Relaxed structures: amorphous Ta32Zr31Y19Hf18 oxide

A learned potential made each cell by melting and quenching, and DFT then relaxed it at 0 K.

A cell of the glass, with its volume free (Hf6O66Ta10Y6Zr10), relaxed in r2SCAN+rVV10:
98
Lattice="10.7927 0 0 0 10.7927 0 0 0 10.7927" pbc="T T T"
O 9.622 0.995 0.09
Zr 6.388 2.987 0.389
Y 10.791 2.917 0.584
O 1.084 4.771 0.568
Hf 5.863 9.266 0.574
O 7.894 9.462 0.574
O 9.969 7.363 0.665
O 6.73 7.28 0.902
Hf 2.403 8.271 0.851
O 4.027 4.929 0.984
O 1.803 1.438 1.072
O 4.733 2.079 1.355
Hf 8.684 0.202 1.628
O 1.06 9.524 1.571
O 7.399 1.664 1.747
Ta 8.556 7.758 1.69
O 4.29 8.143 1.723
O 6.622 4.276 1.964
O 1.927 6.938 2.27
Y 5.29 5.932 2.364
O 5.925 10.014 2.443
Ta 1.446 0.284 2.554
O 9.761 3.357 2.638
O 10.305 0.641 2.817
O 8.469 6.271 2.831
O 9.01 9.214 2.902
O 3.293 10.632 3.011
Y 5.67 1.306 3.28
Hf 8.1 4.349 3.348
Hf 4.522 9.033 3.674
O 1.643 1.861 3.878
O 3.702 5.402 3.944
Ta 2.028 6.349 4.003
O 0.736 4.925 4.169
Zr 0.051 2.96 4.39
O 6.814 2.973 4.366
O 6.486 5.489 4.421
O 1.22 10.204 4.503
O 4.153 2.188 4.643
O 3.017 8.06 4.601
O 7.436 0.421 4.684
Zr 9.927 10.176 4.722
O 0.418 7.459 4.782
O 6.045 8.138 4.762
O 4.855 10.502 5.018
O 9.078 4.003 5.148
Zr 2.925 0.713 5.244
O 9.846 1.347 5.32
Y 4.949 3.954 5.488
Zr 7.938 2.078 5.847
O 8.521 9.2 5.836
O 8.735 6.706 5.901
Ta 6.851 6.599 5.952
Zr 6.601 9.849 6.03
Zr 10.534 5.674 6.091
O 1.922 6.219 6.172
Zr 1.542 8.473 6.247
O 0.599 3.701 6.388
O 4.85 6.249 6.508
O 10.708 9.627 6.594
O 2.172 1.705 6.772
O 2.868 10.016 6.802
O 6.012 2.452 6.985
O 3.387 4.025 7.084
O 6.946 8.077 7.309
O 7.561 0.49 7.418
O 6.993 5.266 7.361
O 8.928 2.593 7.55
Ta 3.311 5.918 7.535
O 0.062 7.373 7.575
Ta 9.168 8.373 7.569
O 5.421 10.197 7.697
O 9.771 5.108 7.847
Ta 1.623 3.073 7.862
O 2.911 7.898 7.928
Ta 5.869 1.255 8.485
O 3.814 0.832 8.637
Hf 8.253 4.117 8.64
O 1.666 5.063 8.589
Ta 3.784 9.583 8.556
O 9.317 9.796 8.765
Zr 9.295 1.004 8.85
O 0.33 2.057 8.887
O 8.607 7.177 9.003
O 4.187 5.749 9.232
Y 6.381 6.654 9.268
O 7.492 2.016 9.539
O 5.066 2.625 9.646
O 5.035 8.418 9.614
Y 10.6 6.12 9.699
O 2.583 3.098 9.827
O 6.828 4.663 10.035
O 9.472 4.166 10.236
O 5.613 0.185 10.349
O 2.004 6.912 10.334
O 2.986 9.929 10.34
Ta 2.724 4.978 10.476
Zr 3.584 1.392 10.647

A cell of the glass, with its volume free (Hf6O66Ta10Y6Zr10), relaxed in r2SCAN+rVV10:
98
Lattice="10.7363 0 0 0 10.7363 0 0 0 10.7363" pbc="T T T"
O 8.972 8.641 0.056
Ta 2.178 10.33 0.072
Zr 7.379 7.285 0.269
O 9.032 5.836 0.37
O 5.342 7.649 0.512
O 6.786 10.234 0.455
Hf 7.64 4.236 0.611
O 1.115 4.311 0.708
O 3.825 9.638 0.846
O 1.65 1.225 0.867
O 9.455 3.487 1.221
O 4.904 1.565 1.293
O 3.979 4.532 1.356
O 0.406 6.825 1.391
Hf 8.697 10.076 1.65
O 6.665 5.701 1.695
O 1.336 9.638 1.673
Ta 10.522 5.042 1.84
Zr 4.728 6.549 2.141
O 7.531 8.26 2.171
O 7.241 3.291 2.411
O 9.849 0.843 2.51
Y 5.271 10.317 2.65
O 2.818 6.79 2.691
O 7.375 0.302 2.794
Zr 1.201 7.974 2.928
Zr 1.153 0.646 2.96
O 1.581 2.581 2.976
O 9.886 8.803 2.994
Y 3.944 2.837 3.088
O 8.931 5.924 3.17
O 3.355 0.564 3.298
O 0.418 4.637 3.528
Hf 8.218 1.913 3.641
O 5.053 7.976 3.554
O 4.991 5.088 3.748
Zr 7.017 4.887 3.763
Ta 8.466 7.729 3.78
O 5.669 1.777 4.229
O 1.612 9.527 4.211
O 7.467 9.186 4.635
O 9.978 2.334 4.676
O 7.041 6.69 4.722
O 1.094 6.943 4.669
O 2.81 3.82 4.782
Ta 0.984 3.152 4.854
O 7.771 3.556 4.947
Y 3.155 5.912 4.886
O 1.563 1.256 5.009
O 4.892 10.066 5.052
Zr 2.897 10.53 5.271
O 7.913 0.99 5.53
O 9.373 7.964 5.627
Zr 5.799 8.15 5.623
Hf 5.856 0.847 5.944
O 10.491 4.453 6.195
O 3.809 7.644 6.238
Zr 10.728 6.64 6.282
Zr 8.576 9.878 6.327
O 10.508 10.55 6.442
O 4.142 1.468 6.722
Y 8.753 2.777 6.801
O 1.849 5.65 6.83
O 1.457 2.853 6.917
O 6.578 9.685 6.878
O 4.305 5.305 6.993
O 6.46 6.804 7.207
O 2.343 10.48 7.258
O 6.847 3.753 7.477
O 1.13 8.009 7.468
Ta 3.188 6.687 7.943
Ta 0.629 9.819 7.93
O 8.371 0.705 7.997
Hf 2.733 1.657 8.143
Ta 0.681 4.35 8.056
Ta 5.966 5.269 8.076
O 10.2 5.937 8.201
O 9.424 9.157 8.324
O 9.957 3.298 8.709
O 3.744 8.276 8.837
O 6.076 0.263 9.057
O 1.038 0.648 9.143
O 1.76 3.168 9.299
O 4.283 5.706 9.324
O 1.784 5.819 9.291
O 6.896 8.478 9.335
O 4.221 2.889 9.401
Ta 8.001 10.211 9.423
O 3.66 0.376 9.627
O 6.879 5.51 9.795
O 1.158 9.016 9.839
Hf 5.065 9.242 9.934
Y 10.579 7.235 9.958
Ta 5.404 1.65 10.261
O 6.945 2.687 10.292
Zr 3.006 4.447 10.414
O 9.169 0.454 10.631
Y 10.677 2.22 10.575

A cell of the glass, with its volume free (Hf5O68Ta11Y7Zr10), relaxed in r2SCAN+rVV10:
101
Lattice="10.8125 0 0 0 10.8125 0 0 0 10.8125" pbc="T T T"
O 5.897 0.291 0.514
Ta 10.419 3.194 0.557
O 0.453 7.843 0.563
Y 8.071 0.298 0.681
O 7.314 2.527 0.656
O 0.769 4.691 0.996
O 3.87 9.572 0.964
O 4.307 4.964 1.065
O 2.986 7.322 1.116
Ta 7.455 7.372 1.383
Zr 1.874 9.3 1.431
O 1.213 2.177 1.499
O 5.439 7.311 1.537
Zr 2.722 3.652 1.699
O 7.907 9.153 1.671
O 4.474 2.516 1.831
Hf 6.16 3.826 1.786
O 9.481 3.118 2.195
O 7.407 5.436 2.178
Zr 0.58 6.421 2.162
O 9.396 7.066 2.268
Y 4.851 0.43 2.481
O 2.723 0.081 2.575
Ta 4.042 6.403 2.635
O 0.214 10.532 2.611
O 2.373 5.454 2.825
O 8.475 0.592 2.907
O 1.349 8.11 3.077
Ta 1.265 1.172 3.207
O 6.892 2.765 3.347
O 4.89 4.826 3.495
O 7.241 7.596 3.459
Y 9.125 9.228 3.649
O 2.362 2.98 3.723
O 10.646 5.311 3.739
Ta 8.612 2.22 3.818
Zr 8.571 5.954 3.927
O 4.036 7.506 4.099
O 10.728 2.179 4.311
O 4.679 1.663 4.415
O 4.527 9.956 4.635
Y 2.313 8.956 4.904
O 1.992 0.497 4.963
Hf 4.05 3.58 4.956
O 8.561 4.061 4.953
O 9.465 7.451 4.977
O 7.564 9.774 5.147
Zr 0.807 4.234 5.191
Y 6.024 8.15 5.279
O 8.547 1.38 5.565
O 7.222 6.165 5.628
O 0.081 9.478 5.552
O 2.639 4.851 5.676
Ta 4.081 0.582 5.879
O 5.745 3.681 6.109
Y 0.015 0.847 6.207
O 1.793 7.454 6.442
O 3.357 2.266 6.476
Ta 7.331 4.493 6.462
O 10.627 5.492 6.535
Zr 10.57 7.709 6.617
O 0.551 3.068 6.904
O 4.817 7.157 6.876
O 3.097 9.926 6.928
Zr 7.581 10.764 6.862
O 5.561 0.558 7.098
O 6.887 8.897 7.523
O 9.414 0.044 7.696
O 8.559 3.493 7.7
Zr 3.217 6.605 7.667
O 1.219 0.556 8.079
O 9.051 7.455 8.055
O 6.943 5.347 8.19
Hf 10.35 4.354 8.283
O 3.402 4.667 8.267
Y 2.356 2.62 8.427
O 0.413 8.865 8.514
Hf 7.14 7.319 8.695
Ta 2.587 9.968 8.782
O 7.38 1.126 9.091
O 0.238 6.101 9.12
O 3.397 0.873 9.241
O 5.33 2.86 9.186
O 2.8 8.054 9.276
O 4.593 9.575 9.263
Hf 10.505 0.01 9.383
Zr 5.424 0.686 9.455
O 0.552 3.132 9.514
O 4.656 6.45 9.546
Zr 7.426 3.254 9.591
Ta 10.215 7.684 9.794
Ta 4.5 4.511 9.904
O 9.215 4.163 10.183
O 9.313 9.496 10.217
O 6.435 8.179 10.42
O 3.017 3.44 10.459
O 8.515 6.931 10.502
O 1.441 10.255 10.456
O 6.343 4.67 10.632
Ta 4.45 8.123 10.645
O 9.881 1.378 10.741

A cell of the glass, with its volume free (Hf6O66Ta10Y6Zr10), relaxed in r2SCAN+rVV10:
98
Lattice="10.8981 0 0 0 10.8981 0 0 0 10.8981" pbc="T T T"
O 0.019 5.357 0.151
O 4.413 7.837 0.49
O 1.152 2.149 0.595
O 3.081 3.986 0.577
O 7.331 5.087 0.573
O 10.054 8.29 0.573
Ta 5.837 6.471 0.651
O 1.704 7.958 0.823
O 5.983 0.076 1.197
O 9.628 2.933 1.191
O 10.188 0.293 1.349
Y 8.146 0.956 1.325
Ta 0.277 6.64 1.388
Zr 0.613 9.761 1.513
O 3.545 0.792 1.63
O 4.624 5.58 1.967
O 6.677 7.233 2.296
O 7.903 9.793 2.282
Ta 3.068 4.408 2.425
Y 8.475 4.439 2.428
O 1.606 5.647 2.36
Zr 0.147 1.986 2.452
O 9.67 6.37 2.541
O 1.38 0.193 2.897
Ta 6.029 9.969 2.931
O 7.595 2.344 2.987
O 1.944 2.897 2.978
O 4.635 8.713 3.18
O 0.078 8.791 3.25
O 4.406 3.123 3.253
Zr 3.278 1.269 3.455
Zr 5.16 6.807 3.627
Y 8.79 8.231 3.637
O 5.357 0.659 3.739
O 10.131 3.39 3.734
O 6.671 4.945 3.877
O 3.497 5.549 4.196
O 10.349 0.921 4.311
Zr 6.158 2.806 4.257
O 6.993 9.403 4.498
Zr 0.711 10.124 4.816
O 2.769 10.8 4.863
Ta 9.651 2.401 5.383
O 5.94 6.983 5.42
O 2.691 3.098 5.544
O 8.095 3.562 5.539
O 9.732 9.144 5.64
O 8.581 6.668 5.652
O 6.09 1.707 5.928
Hf 7.082 5.293 5.925
O 1.861 8.7 5.91
O 5.301 4.119 5.971
Ta 3.406 4.79 5.963
Y 6.986 10.605 6.297
O 8.731 1.11 6.514
O 4.885 9.494 6.554
O 1.015 0.265 6.723
O 10.835 2.94 6.677
O 1.787 5.25 6.805
O 3.877 6.646 6.799
Hf 3.053 10.342 6.791
Ta 9.235 7.875 7.033
O 3.627 1.318 7.097
O 10.888 7.093 7.263
Ta 5.492 7.773 7.328
Zr 1.828 2.59 7.428
Zr 1.925 7.268 7.363
O 7.3 8.636 7.375
Zr 5.237 2.468 7.633
O 6.515 6.131 7.728
O 3.681 3.892 7.932
O 6.814 3.682 8.205
O 6.389 0.73 8.253
O 2.238 9.154 8.429
Y 8.327 2.08 8.545
O 9.654 9.256 8.513
O 8.804 6.806 8.78
Y 0.403 10.668 8.8
O 1.992 1.236 8.915
O 4.606 8.15 8.887
O 1.463 3.789 9.172
O 10.202 1.561 9.434
O 9.096 4.031 9.366
Hf 7.504 5.263 9.384
O 2.497 6.753 9.437
Hf 3.19 4.878 9.656
O 4.628 1.954 9.787
O 5.13 5.362 10.073
Hf 8.61 8.472 10.057
O 4.178 10.332 10.141
Ta 5.94 0.409 10.172
O 7.522 10.125 10.174
Hf 10.735 3.311 10.343
O 6.958 7.362 10.311
Ta 3.117 8.624 10.257
O 7.207 1.839 10.498
Zr 2.886 1.278 10.724
O 1.765 10.233 10.742

A cell of the glass, with its volume free (Hf6O66Ta10Y6Zr10), relaxed in r2SCAN+rVV10:
98
Lattice="10.864 0 0 0 10.864 0 0 0 10.864" pbc="T T T"
O 1.653 2.241 0.008
Zr 0.77 3.9 0.082
O 6.926 0.183 0.243
O 4.208 5.472 0.227
O 8.801 6.141 0.194
O 9.875 0.046 0.396
O 1.182 5.942 0.398
O 9.627 3.454 0.672
O 4.875 1.641 0.883
O 4.759 9.319 1.073
O 1.975 10.719 1.13
Zr 2.746 8.882 1.206
O 0.56 8.318 1.322
Zr 7.845 4.67 1.45
Zr 9.661 9.365 1.67
O 5.863 4.065 2.046
Ta 4.876 5.785 2.012
O 3.291 7.051 2.041
Zr 6.002 10.626 1.973
Zr 0.055 6.425 2.133
O 6.74 6.382 2.118
O 0.812 4.271 2.334
O 7.609 9.543 2.473
O 8.187 3.09 2.74
O 0.125 1.779 2.763
Zr 4.537 2.533 2.762
O 3.631 4.557 2.845
O 9.399 5.19 2.769
Zr 1.741 0.564 2.999
O 9.513 7.751 3.039
O 4.141 0.342 3.223
O 6.374 1.453 3.201
Ta 10.088 3.312 3.279
O 2.624 9.133 3.347
O 10.811 10.204 3.293
O 2.599 2.377 3.489
O 1.299 6.441 3.707
Y 7.389 7.782 3.806
O 4.91 6.83 3.893
Ta 2.986 7.33 4.042
Zr 2.081 4.289 4.182
Ta 7.183 2.715 4.45
O 5.19 3.197 4.635
O 9.045 2.186 4.783
O 0.207 3.935 4.834
O 1.99 0.068 5.025
Ta 10.459 9.621 5.043
Hf 4.13 10.211 5.038
O 7.629 4.547 5.077
O 6.038 9.512 5.065
O 8.7 9.139 5.322
O 2.955 5.753 5.395
O 3.426 8.358 5.597
O 0.516 8.285 6.011
O 7.127 7.042 6.076
O 10.686 0.165 6.179
O 6.779 1.926 6.175
O 4.04 0.844 6.329
O 2.719 3.095 6.267
Y 4.8 6.661 6.441
Ta 1.787 1.305 6.562
Hf 4.856 2.735 6.624
Ta 8.112 5.346 6.764
O 9.894 5.872 6.75
Y 9.042 1.56 6.911
Hf 7.18 9.034 6.909
O 0.335 2.422 7.04
O 5.485 4.629 7.043
Y 0.867 4.483 7.44
O 5.249 8.665 7.433
O 8.425 3.66 7.632
O 8.327 10.501 7.61
Ta 10.759 7.906 7.787
O 8.885 7.826 8.146
O 2.061 0.543 8.155
O 1.143 6.682 8.398
O 7.355 5.882 8.52
O 4.236 6.626 8.611
O 4.904 2.644 8.757
O 0.164 9.367 8.81
O 9.784 1.348 9.133
O 6.978 9.081 9.12
O 7.324 1.531 9.174
O 10.508 4.155 9.224
O 2.275 4.433 9.195
Y 5.49 4.827 9.293
Hf 4.942 8.578 9.418
O 4.729 10.667 9.404
Zr 8.827 3.112 9.662
Hf 8.447 10.625 9.722
Hf 2.596 6.251 9.856
Ta 7.892 7.286 9.868
Y 0.884 0.447 10.042
Ta 5.56 1.31 9.988
O 2.973 8.323 10.137
O 6.103 7.148 10.438
O 7.105 3.892 10.525
O 8.787 8.746 10.772

A cell of the glass, with its volume free (Hf6O66Ta10Y6Zr10), relaxed in r2SCAN+rVV10:
98
Lattice="10.8227 0 0 0 10.8227 0 0 0 10.8227" pbc="T T T"
Zr 1.337 0.585 0.025
O 7.378 7.578 0.033
O 7.745 1.996 0.068
O 3.141 10.078 0.294
Zr 8.514 5.849 0.4
O 5.444 1.099 0.511
O 2.726 4.338 0.648
O 2.391 7.158 0.573
O 7.548 10.28 0.659
Ta 9.467 2.749 0.778
Zr 4.49 2.785 1.012
Ta 3.93 5.878 1.003
O 0.592 2.631 1.083
Zr 6.357 8.687 1.406
O 8.593 4.127 1.595
O 5.215 4.681 1.777
O 0.466 5.315 1.804
O 1.062 0.047 1.982
Hf 6.984 0.9 2.009
O 4.802 7.377 1.966
Y 0.79 7.587 2.051
O 9.059 1.49 2.153
O 8.238 6.402 2.331
O 9.694 8.745 2.316
O 3.135 2.225 2.375
Zr 1.627 3.813 2.436
O 5.434 10.28 2.485
O 6.061 2.573 2.559
Y 3.176 10.623 2.674
O 2.887 5.696 2.821
O 2.62 8.476 3.185
Y 9.91 10.701 3.246
O 7.061 8.428 3.375
Ta 8.842 7.553 3.653
O 7.643 0.246 3.82
Ta 6.124 4.137 3.755
Ta 3.839 7.118 3.817
O 0.925 2.797 4.082
O 5.621 5.949 4.106
O 10.731 7.292 4.12
O 4.838 3.394 4.829
O 7.573 3.836 4.881
O 8.999 9.177 4.947
O 0.513 10.681 4.934
O 4.86 8.367 4.978
Zr 6.774 9.689 5.014
O 3.035 0.54 5.05
O 8.29 6.6 5.338
Ta 1.342 1.62 5.447
O 3.399 6.164 5.352
Hf 0.122 8.762 5.709
O 2.055 8.434 5.886
Zr 4.59 1.711 6.044
O 6.692 1.707 6.02
O 5.187 10.598 5.961
Y 5.588 6.655 6.349
O 2.636 2.613 6.514
O 10.795 1.922 6.635
Zr 3.619 9.366 6.574
O 10.77 6.621 6.684
Ta 7.61 3.059 6.864
Ta 9.023 5.975 6.949
O 6.822 8.624 6.85
O 7.08 5.053 7.125
Y 2.214 6.094 7.139
O 9.432 4.105 7.187
O 10.693 9.339 7.505
O 3.882 7.664 7.649
O 4.087 4.773 7.722
O 4.308 1.48 8.046
O 8.592 1.795 8.149
O 6.328 3.094 8.207
Hf 10.537 2.696 8.488
O 1.359 4.271 8.476
O 6.097 6.744 8.501
O 8.742 7.068 8.458
O 3.196 9.923 8.499
Hf 3.031 2.967 8.658
O 1.372 1.715 8.913
Ta 5.748 4.863 8.895
Hf 6.981 8.47 8.909
O 6.522 10.732 8.896
O 1.531 7.193 8.959
Zr 10.518 8.371 9.201
O 8.777 9.575 9.334
Ta 8.131 0.536 9.674
Hf 3.216 8.219 9.739
Zr 4.537 0.209 9.756
O 4.592 3.68 9.955
O 9.887 4.07 10.066
O 4.294 6.326 10.05
O 10.056 1.229 10.15
O 7.052 4.914 10.235
O 5.238 8.946 10.159
O 0.745 9.548 10.324
O 3.158 1.722 10.446
Y 0.965 5.395 10.391
O 10.245 6.925 10.779
